Relaxed point defects in Lu2HgO4 (C2/m)

Each is one defect in a periodic cell, named by the atoms that it adds and removes. Nearby atoms may have rearranged, and its site needn't be the most stable one. Unless it was free, the lattice is the bulk crystal's, which may come from another functional.

Hg in place of one O atom (Hg11Lu20O39, charge -2), loosely relaxed in r2SCAN:
70
Lattice="-5.4831 0 8.3467 -6.7156 8.7603 -0.0037 -6.7156 -8.7603 -0.0037" pbc="T T T"
O -4.311 -3.49 0.445
O -10.854 -1.678 0.448
O -10.838 1.525 0.358
O -4.214 3.386 0.458
O -4.333 0.018 0.586
Hg -6.249 6.315 1.024
Hg -12.695 1.638 1.24
Hg -6.112 -3.46 1.328
Hg -6.056 3.265 1.436
Hg -6.177 -0.034 1.472
Lu -9.979 -3.545 1.617
Lu -3.151 1.716 1.621
Lu -9.93 3.453 1.597
Lu -3.214 -1.751 1.715
Lu -10.175 -0.107 1.881
O -7.715 -7.036 2.271
O -7.848 -3.471 2.341
O -7.874 3.405 2.436
O -7.814 7.004 2.399
O -7.979 -0.047 2.458
O -9.705 -5.306 2.878
O -9.761 5.192 2.869
O -9.818 -1.89 3.012
O -2.952 0.03 2.997
O -9.863 1.759 2.959
O -12.041 -3.599 3.203
O -5.208 -1.768 3.175
O -11.992 -0.047 3.218
O -12.08 3.488 3.165
O -5.275 1.723 3.262
Lu -7.612 -5.266 3.81
Lu -7.685 5.21 3.811
Lu -7.722 -1.782 3.894
Lu -14.304 -0.074 3.869
Lu -7.755 1.71 3.891
Lu -11.235 -5.283 4.439
Lu -4.503 -0.012 4.491
Lu -11.287 5.192 4.455
Lu -11.339 -1.793 4.576
Lu -11.349 1.72 4.564
O -13.597 -1.868 5.035
O -6.808 -0.022 5.015
O -6.901 -3.498 5.096
O -13.691 1.767 5.063
O -6.977 3.434 5.156
O -9.17 -5.212 5.37
O -9.21 5.202 5.402
O -9.183 -1.752 5.488
O -9.224 1.635 5.472
O -15.739 -0.055 5.608
O -11.152 3.477 5.927
O -11.131 7.022 5.91
O -11.036 -7.001 5.965
O -11.106 -3.582 5.994
O -11.25 -0.07 5.998
Lu -15.53 1.875 6.584
Lu -8.964 -3.519 6.729
Lu -15.8 -1.891 6.689
Lu -9.051 3.425 6.664
Lu -9.229 -0.052 6.802
Hg -6.216 -1.387 6.945
Hg -6.101 1.726 6.945
Hg -12.865 -3.711 6.993
Hg -12.58 4.601 7.433
Hg -13.178 -0.867 7.458
Hg -12.471 1.775 7.553
O -14.698 -3.705 7.868
O -8.026 -1.682 7.93
O -7.9 1.634 7.86
O -14.693 3.552 7.85

Hg in place of one O atom (Hg11Lu20O39, charge +3, atomic moments summing to 0.9 μB), loosely relaxed in r2SCAN:
70
Lattice="-5.4831 0 8.3467 -6.7156 8.7603 -0.0037 -6.7156 -8.7603 -0.0037" pbc="T T T"
O -4.377 -3.276 0.321
O -10.972 -1.737 0.433
O -4.211 0.033 0.391
O -4.318 3.474 0.44
O -11.014 1.756 0.45
Hg -12.767 -1.738 1.334
Hg -6.117 3.485 1.335
Hg -6.101 -3.536 1.393
Hg -6.025 0.138 1.423
Hg -12.797 1.71 1.368
Lu -9.953 -3.514 1.612
Lu -3.14 -1.736 1.617
Lu -9.871 -0.002 1.58
Lu -3.19 1.783 1.635
Lu -9.947 3.496 1.626
O -7.794 -7.016 2.413
O -7.835 -3.512 2.392
O -7.797 0.031 2.385
O -7.842 3.493 2.366
O -7.771 7.005 2.377
O -9.775 5.276 2.84
O -9.741 -5.258 2.888
O -9.734 -1.757 2.902
O -3.043 -0.001 2.873
O -9.757 1.773 2.881
O -12.014 -3.547 3.19
O -5.327 1.725 3.221
O -12.031 3.543 3.209
O -5.391 -1.73 3.256
O -12.025 0.008 3.43
Lu -7.683 -5.234 3.838
Lu -7.682 -1.725 3.848
Lu -14.388 -0.022 3.829
Lu -7.681 5.224 3.834
Lu -7.727 1.756 3.875
Lu -11.248 -5.311 4.438
Lu -11.331 -1.853 4.352
Lu -11.285 1.859 4.399
Lu -4.52 -0.01 4.482
Lu -11.232 5.305 4.452
O -6.993 3.46 5.126
O -7.084 -3.439 5.158
O -13.607 -1.776 5.152
O -6.956 0.006 5.173
O -13.55 1.732 5.195
O -9.158 -5.318 5.41
O -15.855 0.005 5.405
O -9.171 5.248 5.397
O -9.343 1.632 5.504
O -9.436 -1.572 5.585
O -11.075 -7.032 5.948
O -11.104 -3.602 5.935
O -11.15 3.568 5.948
O -11.033 7.013 5.949
Lu -8.869 -3.549 6.592
Hg -12.815 0.195 6.641
Lu -15.617 -1.747 6.684
Lu -8.543 0.062 6.699
Lu -15.699 1.722 6.72
Lu -9.04 3.5 6.688
Hg -12.896 -3.718 6.924
Hg -12.731 -6.9 7.038
Hg -12.84 3.561 7.029
Hg -12.706 6.939 7.021
Hg -11.076 -1.573 7.52
O -14.664 -3.56 7.878
O -7.804 -1.807 7.894
O -14.605 0.018 7.871
O -7.824 1.861 7.924
O -14.666 3.547 7.899

Hg in place of one O atom (Hg11Lu20O39, charge +1, atomic moments summing to 0.8 μB), loosely relaxed in r2SCAN:
70
Lattice="-5.4831 0 8.3467 -6.7156 8.7603 -0.0037 -6.7156 -8.7603 -0.0037" pbc="T T T"
O -4.251 -3.494 0.414
O -10.962 -1.745 0.421
O -4.165 0.05 0.428
O -11.002 1.773 0.437
O -4.319 3.45 0.432
Hg -12.758 -1.737 1.32
Hg -12.785 1.73 1.345
Hg -6.111 3.458 1.338
Hg -6.08 -3.532 1.395
Hg -5.999 0.178 1.461
Lu -9.957 -3.512 1.622
Lu -3.162 -1.74 1.605
Lu -9.851 0.007 1.553
Lu -3.164 1.753 1.611
Lu -9.938 3.523 1.609
O -7.776 7.015 2.337
O -7.79 -7.019 2.367
O -7.845 -3.492 2.394
O -7.806 0.02 2.406
O -7.835 3.489 2.364
O -9.745 -5.275 2.872
O -9.766 -1.75 2.89
O -3.029 -0.006 2.889
O -9.768 1.772 2.874
O -9.742 5.288 2.876
O -12.006 -3.545 3.177
O -12.017 3.561 3.198
O -5.378 -1.736 3.28
O -5.353 1.722 3.279
O -12.033 0.006 3.413
Lu -7.694 -5.229 3.843
Lu -7.68 5.24 3.842
Lu -7.72 -1.727 3.865
Lu -14.361 -0.02 3.851
Lu -7.739 1.743 3.882
Lu -11.232 -5.316 4.435
Lu -11.347 -1.849 4.391
Lu -11.301 1.853 4.39
Lu -4.508 -0.016 4.484
Lu -11.218 5.315 4.459
O -13.626 -1.796 5.104
O -13.624 1.799 5.073
O -7.013 3.452 5.118
O -7.08 -3.447 5.167
O -6.986 0.002 5.21
O -9.171 -5.305 5.409
O -15.857 0.002 5.403
O -9.162 5.256 5.416
O -9.399 -1.611 5.531
O -9.348 1.64 5.488
O -11.112 -3.628 5.899
O -11.131 3.59 5.922
O -11.06 -7.042 5.956
O -11.021 7.02 5.972
Lu -8.934 -3.536 6.615
Lu -15.547 -1.724 6.68
Lu -8.66 0.031 6.711
Lu -15.668 1.718 6.707
Lu -9.037 3.501 6.678
Hg -12.657 0.495 6.771
Hg -12.904 -3.779 6.922
Hg -6.012 -1.813 7.005
Hg -6.028 1.819 7.011
Hg -12.82 3.564 7.007
Hg -11.32 -1.589 7.619
O -14.678 -3.584 7.893
O -7.826 -1.808 7.882
O -14.598 0.034 7.855
O -7.831 1.851 7.891
O -14.632 3.514 7.881
